Relaxed structures from a DFT study of N on C's site next to S on C's site in C (Fd-3m)

They can include metastable forms, forms that only their symmetry keeps from distorting, and reference structures, such as a clean host or a free molecule. Many lattices were held, and may come from another functional. Learned potentials proposed many of the starting structures, and made any amorphous part.

A supercell with the defect (94 C, 1 N and 1 S atoms, charge +1), relaxed in r2SCAN:
96
Lattice="-7.1196 3.5598 3.5598 -7.1196 -5.3397 1.7799 0 1.7799 8.8994" pbc="T T T"
C -4.008 -2.223 1.328
C -2.223 -0.438 1.323
C -6.678 -4.898 2.223
C -4.902 -3.131 2.205
C -3.107 -1.331 2.208
C -1.34 0.445 2.224
C -4.899 0.488 2.184
C -5.898 -2.279 3
C -3.951 -0.339 3.011
C -7.574 -4.016 3.111
C -7.573 -0.435 3.123
C -2.212 1.346 3.115
C -5.79 1.358 3.111
C -10.233 -3.11 4.009
C -6.697 -3.13 4
C -8.459 -1.331 4.013
S -4.966 -1.281 3.964
C -6.73 0.503 4.013
C -3.101 0.463 4.003
C -8.471 2.242 4.002
C -4.898 2.234 4.005
C -11.121 -2.219 4.9
C -7.567 -2.22 4.896
C -2.226 -0.467 4.891
C -9.348 -0.44 4.904
C -4.006 1.342 4.893
C -7.6 1.37 4.9
C -5.785 3.119 4.896
C -5.904 -0.32 4.954
C -8.451 -3.113 5.786
C -10.234 -1.328 5.796
C -6.697 -1.325 5.802
C -1.338 0.436 5.785
C -8.472 0.451 5.797
C -4.903 0.468 5.801
C -6.683 2.237 5.788
C -3.114 2.221 5.785
C -7.557 -4.008 6.671
C -9.338 -2.23 6.678
C -5.756 -2.219 6.663
C -4.008 -0.469 6.665
C -11.127 -0.438 6.698
C -7.574 -0.445 6.689
C -9.352 1.341 6.698
C -5.788 1.349 6.686
C -2.222 1.327 6.67
C -7.56 3.123 6.675
C -6.66 -3.125 7.557
C -8.434 -1.365 7.571
C -12.013 -1.338 7.567
C -4.891 -1.339 7.566
C -10.185 0.394 7.623
C -6.677 0.445 7.568
C -3.116 0.435 7.555
C -8.451 2.225 7.566
C -4.898 2.227 7.568
C -6.667 4.013 7.565
C -7.543 -2.244 8.445
C -12.878 -0.436 8.447
C -4.005 1.33 8.447
C -11.119 -2.232 8.457
C -9.298 -0.5 8.454
C -5.782 -0.449 8.45
C -7.56 1.331 8.455
C -0.445 1.335 8.45
C -5.78 3.117 8.455
N -10.821 1.048 8.734
C -8.449 -3.124 9.339
C -6.673 -1.344 9.336
C -8.445 0.43 9.341
C -4.899 0.444 9.336
C -6.679 2.228 9.338
C -3.118 2.223 9.339
C -10.225 -1.361 9.352
C -11.952 0.403 9.385
C -10.183 2.163 9.391
C -9.338 -2.239 10.232
C -5.783 -2.239 10.222
C -7.58 -0.453 10.208
C -5.789 1.34 10.214
C -7.56 3.114 10.236
C -4.004 3.131 10.219
C -11.117 -0.487 10.274
C -9.296 1.33 10.281
C -12.011 -1.345 11.133
C -8.461 -1.34 11.121
C -10.224 0.436 11.148
C -6.723 0.445 11.077
C -8.44 2.227 11.146
C -6.678 4.013 11.12
C -12.894 -0.448 12.01
C -9.338 -0.447 12.024
C -11.117 1.331 12.02
C -9.346 3.117 12.016
C -12.013 0.44 12.902
C -10.237 2.226 12.907

A supercell with the defect (94 C, 1 N and 1 S atoms, charge +1), relaxed in HSE06:
96
Lattice="-7.1196 3.5598 3.5598 -7.1196 -5.3397 1.7799 0 1.7799 8.8994" pbc="T T T"
C -4.008 -2.222 1.328
C -2.223 -0.438 1.324
C -6.678 -4.898 2.222
C -4.902 -3.13 2.205
C -3.107 -1.33 2.208
C -1.339 0.444 2.224
C -4.899 0.488 2.183
C -5.899 -2.28 2.999
C -3.951 -0.337 3.009
C -7.574 -4.016 3.111
C -7.572 -0.435 3.123
C -2.212 1.346 3.115
C -5.791 1.357 3.111
C -10.233 -3.11 4.009
C -6.697 -3.13 3.999
C -8.459 -1.331 4.013
S -4.963 -1.283 3.966
C -6.729 0.503 4.012
C -3.102 0.463 4.003
C -8.471 2.242 4.002
C -4.898 2.234 4.005
C -11.121 -2.219 4.9
C -7.567 -2.22 4.896
C -2.227 -0.467 4.891
C -9.348 -0.44 4.903
C -4.006 1.342 4.893
C -7.6 1.37 4.9
C -5.785 3.118 4.896
C -5.905 -0.318 4.954
C -8.451 -3.113 5.786
C -10.234 -1.328 5.796
C -6.696 -1.325 5.802
C -1.338 0.436 5.784
C -8.472 0.451 5.797
C -4.903 0.468 5.801
C -6.683 2.236 5.788
C -3.114 2.221 5.785
C -7.557 -4.008 6.671
C -9.338 -2.229 6.678
C -5.756 -2.219 6.663
C -4.008 -0.469 6.665
C -11.127 -0.438 6.698
C -7.574 -0.445 6.689
C -9.353 1.341 6.699
C -5.788 1.349 6.686
C -2.222 1.327 6.67
C -7.56 3.123 6.675
C -6.659 -3.125 7.556
C -8.434 -1.365 7.571
C -12.013 -1.338 7.567
C -4.891 -1.339 7.566
C -10.186 0.394 7.624
C -6.677 0.445 7.568
C -3.116 0.435 7.555
C -8.451 2.225 7.566
C -4.897 2.227 7.568
C -6.667 4.013 7.565
C -7.543 -2.244 8.446
C -12.878 -0.436 8.447
C -4.005 1.33 8.447
C -11.119 -2.232 8.457
C -9.298 -0.5 8.454
C -5.782 -0.449 8.45
C -7.561 1.332 8.455
C -0.445 1.335 8.45
C -5.78 3.117 8.455
N -10.818 1.043 8.739
C -8.449 -3.124 9.339
C -6.673 -1.344 9.336
C -8.446 0.43 9.341
C -4.899 0.445 9.336
C -6.679 2.228 9.337
C -3.118 2.223 9.339
C -10.225 -1.36 9.352
C -11.95 0.403 9.384
C -10.184 2.162 9.39
C -9.338 -2.239 10.232
C -5.783 -2.239 10.222
C -7.58 -0.453 10.208
C -5.789 1.34 10.215
C -7.56 3.114 10.236
C -4.004 3.131 10.219
C -11.117 -0.487 10.275
C -9.296 1.33 10.281
C -12.011 -1.345 11.133
C -8.461 -1.34 11.121
C -10.224 0.436 11.147
C -6.724 0.446 11.076
C -8.44 2.227 11.146
C -6.678 4.013 11.119
C -12.895 -0.448 12.01
C -9.338 -0.447 12.024
C -11.118 1.331 12.02
C -9.346 3.117 12.016
C -12.012 0.44 12.902
C -10.237 2.226 12.907

A supercell with the defect (94 C, 1 N and 1 S atoms, charge +1), relaxed in PBEsol:
96
Lattice="-7.1196 3.5598 3.5598 -7.1196 -5.3397 1.7799 0 1.7799 8.8994" pbc="T T T"
C -4.008 -2.223 1.328
C -2.224 -0.438 1.324
C -6.678 -4.898 2.222
C -4.901 -3.131 2.205
C -3.107 -1.331 2.209
C -1.34 0.444 2.225
C -4.901 0.486 2.185
C -5.899 -2.281 2.999
C -3.95 -0.339 3.012
C -7.575 -4.017 3.111
C -7.571 -0.435 3.124
C -2.212 1.346 3.115
C -5.791 1.357 3.111
C -10.233 -3.11 4.009
C -6.697 -3.131 4
C -8.459 -1.331 4.013
S -4.96 -1.29 3.976
C -6.73 0.503 4.011
C -3.102 0.463 4.004
C -8.472 2.242 4.002
C -4.898 2.234 4.005
C -11.121 -2.219 4.9
C -7.567 -2.219 4.896
C -2.226 -0.466 4.891
C -9.348 -0.44 4.903
C -4.006 1.342 4.893
C -7.601 1.37 4.9
C -5.785 3.118 4.896
C -5.907 -0.317 4.956
C -8.451 -3.113 5.786
C -10.234 -1.328 5.796
C -6.697 -1.325 5.802
C -1.338 0.436 5.784
C -8.473 0.451 5.797
C -4.903 0.469 5.802
C -6.683 2.237 5.788
C -3.114 2.221 5.785
C -7.557 -4.008 6.671
C -9.338 -2.23 6.677
C -5.756 -2.218 6.662
C -4.008 -0.468 6.664
C -11.127 -0.438 6.697
C -7.575 -0.445 6.689
C -9.353 1.341 6.698
C -5.789 1.35 6.686
C -2.222 1.327 6.67
C -7.56 3.123 6.675
C -6.659 -3.125 7.555
C -8.434 -1.365 7.571
C -12.013 -1.338 7.567
C -4.891 -1.339 7.566
C -10.185 0.394 7.621
C -6.677 0.445 7.568
C -3.116 0.435 7.554
C -8.451 2.225 7.566
C -4.898 2.228 7.568
C -6.667 4.013 7.565
C -7.543 -2.245 8.445
C -12.878 -0.435 8.447
C -5.782 -0.449 8.45
C -4.005 1.33 8.447
C -11.119 -2.232 8.457
C -9.297 -0.501 8.454
C -7.561 1.332 8.455
C -0.445 1.335 8.45
C -5.78 3.118 8.455
N -10.817 1.045 8.736
C -8.449 -3.124 9.339
C -6.673 -1.345 9.336
C -8.446 0.43 9.341
C -4.899 0.445 9.336
C -6.679 2.228 9.338
C -3.119 2.223 9.339
C -10.225 -1.361 9.352
C -11.952 0.404 9.383
C -10.184 2.164 9.39
C -9.338 -2.239 10.232
C -5.783 -2.239 10.221
C -7.58 -0.453 10.208
C -5.789 1.34 10.215
C -7.56 3.115 10.236
C -4.003 3.131 10.219
C -11.115 -0.487 10.274
C -9.296 1.329 10.281
C -12.012 -1.345 11.133
C -8.461 -1.341 11.121
C -10.224 0.436 11.147
C -6.723 0.447 11.077
C -8.44 2.228 11.146
C -6.678 4.013 11.119
C -12.894 -0.448 12.01
C -9.338 -0.448 12.024
C -11.117 1.331 12.019
C -9.346 3.117 12.015
C -12.012 0.44 12.902
C -10.237 2.226 12.907

A supercell with the defect (94 C, 1 N and 1 S atoms, charge +1), relaxed in RPBE:
96
Lattice="-7.1196 3.5598 3.5598 -7.1196 -5.3397 1.7799 0 1.7799 8.8994" pbc="T T T"
C -4.008 -2.223 1.328
C -2.224 -0.438 1.324
C -6.678 -4.899 2.222
C -4.901 -3.131 2.205
C -3.107 -1.331 2.209
C -1.34 0.444 2.225
C -4.9 0.487 2.185
C -5.899 -2.281 2.999
C -3.95 -0.339 3.011
C -7.575 -4.017 3.111
C -7.571 -0.435 3.124
C -2.212 1.346 3.115
C -5.79 1.357 3.111
C -10.233 -3.11 4.009
C -6.697 -3.131 4
C -8.458 -1.331 4.013
S -4.961 -1.288 3.973
C -6.729 0.503 4.011
C -3.101 0.463 4.004
C -8.471 2.242 4.002
C -4.898 2.234 4.005
C -11.121 -2.219 4.9
C -7.567 -2.22 4.896
C -2.226 -0.466 4.891
C -9.348 -0.44 4.903
C -4.006 1.342 4.893
C -7.6 1.37 4.9
C -5.785 3.118 4.896
C -5.906 -0.317 4.956
C -8.451 -3.113 5.786
C -10.234 -1.329 5.796
C -6.697 -1.325 5.802
C -1.338 0.437 5.784
C -8.472 0.451 5.797
C -4.902 0.469 5.802
C -6.683 2.237 5.788
C -3.114 2.221 5.785
C -7.557 -4.008 6.671
C -9.338 -2.23 6.677
C -5.757 -2.219 6.662
C -4.008 -0.468 6.664
C -11.127 -0.438 6.696
C -7.575 -0.445 6.689
C -9.353 1.341 6.697
C -5.788 1.349 6.686
C -2.222 1.327 6.67
C -7.56 3.123 6.676
C -6.659 -3.125 7.556
C -8.434 -1.365 7.571
C -12.013 -1.338 7.567
C -4.891 -1.339 7.566
C -10.185 0.394 7.619
C -6.677 0.445 7.568
C -3.116 0.436 7.555
C -8.451 2.225 7.566
C -4.898 2.228 7.568
C -6.667 4.013 7.565
C -7.543 -2.245 8.446
C -12.879 -0.436 8.447
C -5.782 -0.449 8.45
C -4.005 1.33 8.447
C -11.119 -2.232 8.457
C -9.298 -0.501 8.454
C -7.561 1.332 8.455
C -0.445 1.335 8.45
C -5.78 3.117 8.455
N -10.819 1.046 8.735
C -8.449 -3.124 9.339
C -6.673 -1.345 9.336
C -8.446 0.43 9.341
C -4.899 0.445 9.336
C -6.679 2.228 9.338
C -3.119 2.223 9.339
C -10.225 -1.36 9.352
C -11.955 0.403 9.384
C -10.183 2.166 9.391
C -9.338 -2.239 10.232
C -5.783 -2.239 10.221
C -7.58 -0.453 10.208
C -5.789 1.34 10.215
C -7.56 3.115 10.236
C -4.003 3.131 10.219
C -11.116 -0.487 10.274
C -9.296 1.33 10.281
C -12.012 -1.345 11.133
C -8.461 -1.341 11.121
C -10.224 0.436 11.147
C -6.723 0.447 11.077
C -8.44 2.228 11.146
C -6.678 4.013 11.119
C -12.894 -0.448 12.01
C -9.338 -0.448 12.024
C -11.117 1.331 12.019
C -9.346 3.117 12.015
C -12.012 0.44 12.902
C -10.237 2.226 12.907

A supercell with the defect (214 C, 1 N and 1 S atoms, charge +1), relaxed in r2SCAN:
216
Lattice="0 0 10.6793 0 -10.6793 0 10.6793 0 0" pbc="T T T"
C 7.576 -10.238 0.439
C 5.781 -8.455 0.449
C 9.349 -8.459 0.45
C 0.448 -6.686 0.439
C 4.005 -6.675 0.446
C 7.562 -6.672 0.448
C 2.226 -4.901 0.446
C 5.783 -4.893 0.444
C 9.345 -4.891 0.449
C 4.008 -3.118 0.447
C 7.565 -3.115 0.446
C 5.791 -1.336 0.446
C 0.462 -10.252 0.475
C 4.015 -10.24 0.452
C 2.253 -8.462 0.473
C 0.45 -3.125 0.452
C 9.352 -1.363 0.473
C 2.233 -1.343 0.453
C 10.241 -9.352 1.344
C 6.679 -9.344 1.331
C 1.341 -7.57 1.339
C 4.893 -7.565 1.336
C 8.454 -7.564 1.334
C 3.115 -5.787 1.335
C 6.671 -5.781 1.334
C 10.234 -5.789 1.331
C 1.338 -4.011 1.337
C 4.895 -4.005 1.336
C 8.455 -4.003 1.336
C 3.119 -2.229 1.34
C 6.677 -2.225 1.335
C 8.46 -0.451 1.339
C 4.901 -0.448 1.337
C 3.13 -9.348 1.35
C 10.238 -2.24 1.35
C 1.345 -0.455 1.352
C 2.233 -10.24 2.235
C 5.787 -10.236 2.222
C 9.347 -10.238 2.227
C 0.448 -8.457 2.227
C 4.008 -8.457 2.228
C 7.564 -8.454 2.22
C 2.226 -6.675 2.225
C 5.781 -6.672 2.221
C 9.344 -6.674 2.22
C 0.447 -4.897 2.222
C 4.004 -4.895 2.224
C 7.562 -4.891 2.221
C 2.227 -3.118 2.228
C 5.785 -3.114 2.224
C 9.347 -3.118 2.228
C 0.45 -1.343 2.235
C 4.008 -1.337 2.228
C 7.565 -1.336 2.225
C 1.338 -9.346 3.118
C 4.889 -9.344 3.11
C 8.452 -9.345 3.109
C 3.116 -7.565 3.113
C 6.668 -7.562 3.105
C 10.235 -7.562 3.109
C 1.337 -5.783 3.11
C 4.892 -5.783 3.112
C 8.452 -5.778 3.105
C 3.115 -4.005 3.115
C 6.673 -4.002 3.112
C 10.234 -3.999 3.11
C 1.337 -2.227 3.121
C 4.895 -2.225 3.115
C 8.455 -2.226 3.113
C 3.117 -0.448 3.121
C 6.673 -0.447 3.11
C 10.236 -0.448 3.118
C 0.446 -10.236 4.006
C 4.002 -10.236 4.007
C 7.557 -10.234 3.993
C 2.229 -8.455 4.001
C 5.767 -8.453 3.987
C 9.34 -8.451 3.994
C 0.445 -6.667 3.993
C 4.001 -6.672 4.001
C 7.556 -6.666 3.99
C 2.224 -4.893 4.003
C 5.781 -4.891 4.001
C 9.343 -4.877 3.987
C 0.447 -3.112 4.007
C 4.004 -3.114 4.005
C 7.562 -3.111 4.001
C 2.226 -1.336 4.011
C 5.783 -1.334 4.003
C 9.345 -1.339 4.001
C 3.11 -9.344 4.9
C 6.64 -9.341 4.861
C 10.231 -9.341 4.886
C 1.346 -7.56 4.88
C 4.885 -7.562 4.888
C 8.443 -7.553 4.867
C 3.114 -5.781 4.892
C 6.668 -5.778 4.888
C 10.231 -5.75 4.861
C 1.337 -4 4.893
C 4.892 -4.002 4.893
C 8.452 -3.995 4.888
C 3.115 -2.225 4.897
C 6.671 -2.224 4.892
C 10.234 -2.22 4.9
C 8.45 -0.456 4.88
C 1.334 -0.444 4.903
C 4.89 -0.447 4.893
C 7.507 -8.448 5.727
C 9.338 -6.617 5.726
C 2.219 -10.238 5.796
C 5.773 -10.234 5.777
C 9.338 -10.248 5.762
C 4 -8.454 5.784
C 0.459 -8.448 5.762
C 2.228 -6.672 5.781
C 5.77 -6.666 5.776
C 0.445 -4.883 5.777
C 4.001 -4.891 5.782
C 7.556 -4.88 5.776
C 2.226 -3.115 5.785
C 5.781 -3.111 5.782
C 9.344 -3.11 5.784
C 0.448 -1.329 5.796
C 4.005 -1.336 5.785
C 7.562 -1.338 5.781
C 8.335 -9.395 6.554
C 10.285 -7.445 6.554
C 1.328 -9.34 6.701
C 4.889 -9.345 6.672
C 3.113 -7.564 6.675
C 6.648 -7.553 6.663
C 1.345 -5.77 6.67
C 4.885 -5.778 6.672
C 8.443 -5.758 6.663
C 3.116 -4.003 6.675
C 6.668 -3.995 6.672
C 10.235 -3.999 6.672
C 1.341 -2.229 6.68
C 4.893 -2.226 6.675
C 8.454 -2.223 6.675
C 3.119 -0.451 6.68
C 6.66 -0.455 6.67
C 10.23 -0.438 6.701
S 9.286 -8.395 7.501
C 0.496 -10.286 7.631
C 4.007 -10.238 7.567
C 7.543 -10.248 7.558
C 2.229 -8.459 7.569
C 5.774 -8.451 7.56
C 0.459 -6.653 7.558
C 4 -6.674 7.564
C 7.508 -6.618 7.559
C 2.229 -4.891 7.564
C 5.767 -4.877 7.563
C 9.341 -4.884 7.56
C 0.448 -3.117 7.567
C 4.008 -3.118 7.567
C 7.564 -3.11 7.564
C 2.252 -1.362 7.572
C 5.781 -1.339 7.564
C 9.349 -1.339 7.569
C 3.123 -9.351 8.462
C 6.666 -9.341 8.451
C 1.328 -7.59 8.451
C 4.889 -7.562 8.455
C 8.337 -7.447 8.506
C 3.11 -5.789 8.455
C 6.641 -5.751 8.452
C 10.231 -5.776 8.451
C 1.338 -4.008 8.456
C 4.89 -4 8.454
C 8.452 -3.999 8.455
C 3.13 -2.24 8.459
C 6.679 -2.22 8.455
C 10.241 -2.233 8.462
C 1.388 -0.498 8.465
C 4.898 -0.448 8.456
C 8.48 -0.438 8.451
N 10.522 -9.632 8.746
C 5.787 -10.236 9.346
C 4.007 -8.457 9.348
C 2.219 -6.686 9.348
C 5.774 -6.667 9.344
C 0.446 -4.897 9.346
C 4.002 -4.897 9.346
C 7.557 -4.884 9.344
C 2.232 -3.125 9.35
C 5.787 -3.112 9.346
C 9.347 -3.117 9.348
C 4.015 -1.343 9.35
C 7.576 -1.329 9.348
C 2.254 -10.251 9.361
C 9.411 -10.287 9.398
C 0.497 -8.521 9.398
C 7.544 -8.448 9.358
C 9.338 -6.654 9.358
C 0.462 -1.365 9.361
C 4.898 -9.346 10.238
C 8.48 -9.341 10.229
C 3.119 -7.57 10.241
C 6.661 -7.56 10.245
C 10.231 -7.59 10.229
C 1.334 -5.793 10.233
C 4.89 -5.783 10.236
C 8.45 -5.771 10.245
C 3.117 -4.011 10.237
C 6.673 -4 10.236
C 10.236 -4.008 10.238
C 1.345 -2.241 10.245
C 4.901 -2.227 10.237
C 8.46 -2.229 10.241
C 3.131 -0.455 10.245
C 6.683 -0.444 10.233
C 1.389 -9.355 10.289
C 10.245 -0.499 10.289
